Relaxed surfaces of In8Ga7AgAl16O48 (P1)

Miller indices refer to the conventional cell with roughly a = 8.9 Å, b = 10.0 Å, c = 11.2 Å, alpha = 89.6°, beta = 68.2°, gamma = 89.0°. A slab's termination, or an adsorbate's site, needn't be the most stable one. Unless it was free, the lattice is the bulk crystal's, which may come from another functional.

A (101) slab (2 Ag, 32 Al, 14 Ga, 16 In and 96 O atoms), relaxed in r2SCAN with the first 74 atoms held:
160
Lattice="9.9017 0 0 -0.0684 11.4134 0 0 0 29.7278" pbc="T T F"
Al 8.162 6.632 11.507
O 3.417 0.847 11.75
O 3.28 6.567 11.749
O 1.495 9.727 11.728
O 1.607 4.005 11.831
O 4.688 9.391 11.81
O 6.544 1.197 11.891
O 4.805 3.867 11.939
O 6.46 6.863 12.021
O 9.125 2.279 12.125
O 8.892 5.163 12.133
O 9.062 8.007 12.134
O 8.791 10.851 12.15
Ga 1.939 11.307 12.549
Ga 1.979 5.566 12.732
Ga 6.154 2.756 12.766
In 2.892 8.42 12.827
Ga 5.995 8.434 12.842
In 5.029 11.333 13.073
In 2.977 2.728 13.174
In 5.15 5.576 13.307
O 1.38 1.325 13.489
O 1.341 7.099 13.485
O 6.642 9.968 13.545
O 6.828 4.206 13.604
O 4.89 1.922 13.85
O 3.044 10.329 13.771
O 3.162 4.739 13.895
O 4.662 7.645 13.907
Al 9.684 2.021 13.963
Al 8.435 4.892 14.007
Al 9.655 7.771 14.009
Al 8.28 10.585 13.989
O 9.848 3.793 14.188
O 8.281 0.937 14.285
O 8.294 6.65 14.268
O 9.69 9.536 14.254
O 4.678 11.392 15.443
O 4.861 5.643 15.505
O 3.285 2.805 15.569
Al 3.288 10.327 15.555
Al 4.706 1.733 15.761
Al 3.441 4.571 15.789
Al 4.7 7.417 15.804
O 0.043 1.88 15.877
O 8.249 4.719 15.896
O 0.093 7.595 15.879
O 8.048 10.397 15.939
O 6.365 8.02 16.038
O 3.415 8.648 16.007
O 6.31 2.425 16.185
O 1.879 5.281 16.277
O 1.831 10.9 16.361
In 8.011 1.077 16.547
In 0.252 3.904 16.573
In 8.013 6.79 16.597
In 0.047 9.559 16.722
Ga 1.207 1.02 17.047
Ga 7.031 3.876 17.007
Ag 6.431 9.776 16.978
Ga 1.205 6.762 17.108
O 4.18 1.429 17.624
O 4.012 4.291 17.63
O 4.312 7.086 17.654
O 1.576 2.604 17.906
O 6.65 5.417 17.908
O 9.739 5.712 17.924
O 8.486 8.449 17.941
O 4.518 9.944 17.927
O 9.778 0.025 17.959
O 6.717 0.09 17.956
O 8.325 2.862 17.966
O 1.646 8.284 18.032
Al 3.426 8.545 18.088
O 4.474 3.888 7.133
O 4.376 9.55 7.067
O 3.474 6.702 7.196
O 3.642 1.039 7.276
O 6.436 0.211 7.535
O 8.236 8.504 7.539
O 9.712 11.379 7.53
O 8.125 2.816 7.569
Al 4.627 5.517 7.632
O 9.651 5.624 7.572
Al 3.31 8.346 7.623
Al 4.647 11.148 7.562
Al 3.397 2.684 7.682
O 6.313 6.099 7.782
O 1.629 8.92 7.801
O 1.687 3.164 7.918
In 7.911 4.759 8.428
In 0.052 7.575 8.381
In 7.945 10.469 8.351
In 9.84 1.843 8.491
Ag 6.466 1.987 8.497
Ga 1 4.725 8.593
Ga 6.987 7.618 8.554
Ga 1.008 10.468 8.586
O 4.215 5.313 9.445
O 3.721 8.182 9.449
O 4.357 11.003 9.423
O 1.674 0.524 9.544
O 3.974 2.467 9.497
O 1.514 6.266 9.496
O 6.447 9.105 9.493
O 6.519 3.65 9.647
O 8.358 0.778 9.707
O 9.676 3.752 9.713
O 8.167 6.624 9.725
O 9.653 9.46 9.665
Al 3.346 0.869 9.961
Al 3.168 6.599 9.992
Al 4.819 9.422 10.036
Al 4.845 3.861 10.173
Al 8.229 0.915 11.435
Al 9.665 9.494 11.435
Al 9.783 3.782 11.489
Al 3.292 2.826 18.297
Al 4.951 5.618 18.322
Al 5.024 0.143 18.452
Al 9.894 0.016 19.729
Al 8.267 2.847 19.733
Al 9.826 5.706 19.696
Al 8.281 8.551 19.663
O 3.438 8.567 19.962
O 3.379 2.867 20.064
O 4.877 5.652 20.08
O 4.975 0.126 20.191
O 1.659 0.362 20.225
O 1.587 6.022 20.202
O 8.843 1.293 20.331
O 9.312 4.138 20.313
O 8.804 6.992 20.325
O 6.663 8.94 20.292
O 9.3 9.849 20.287
O 6.648 3.181 20.358
Ga 2.179 7.587 21.002
Ga 2.188 1.866 21.187
Ga 6.085 4.718 21.239
In 5.129 7.621 21.3
Ga 6.111 10.431 21.252
In 3.089 4.754 21.358
In 3.085 10.446 21.35
In 5.198 1.893 21.537
O 1.516 9.083 21.863
O 1.523 3.399 21.962
O 6.711 6.278 21.974
O 6.807 0.529 22.088
Al 9.724 3.94 22.128
O 3.382 6.699 22.107
Al 8.422 6.804 22.13
Al 9.727 9.631 22.086
O 3.405 0.956 22.23
Al 8.51 1.077 22.16
O 4.813 9.529 22.189
O 4.821 3.83 22.254
O 9.483 5.556 22.627
O 8.654 8.421 22.644
O 9.564 11.266 22.572
O 8.684 2.697 22.666
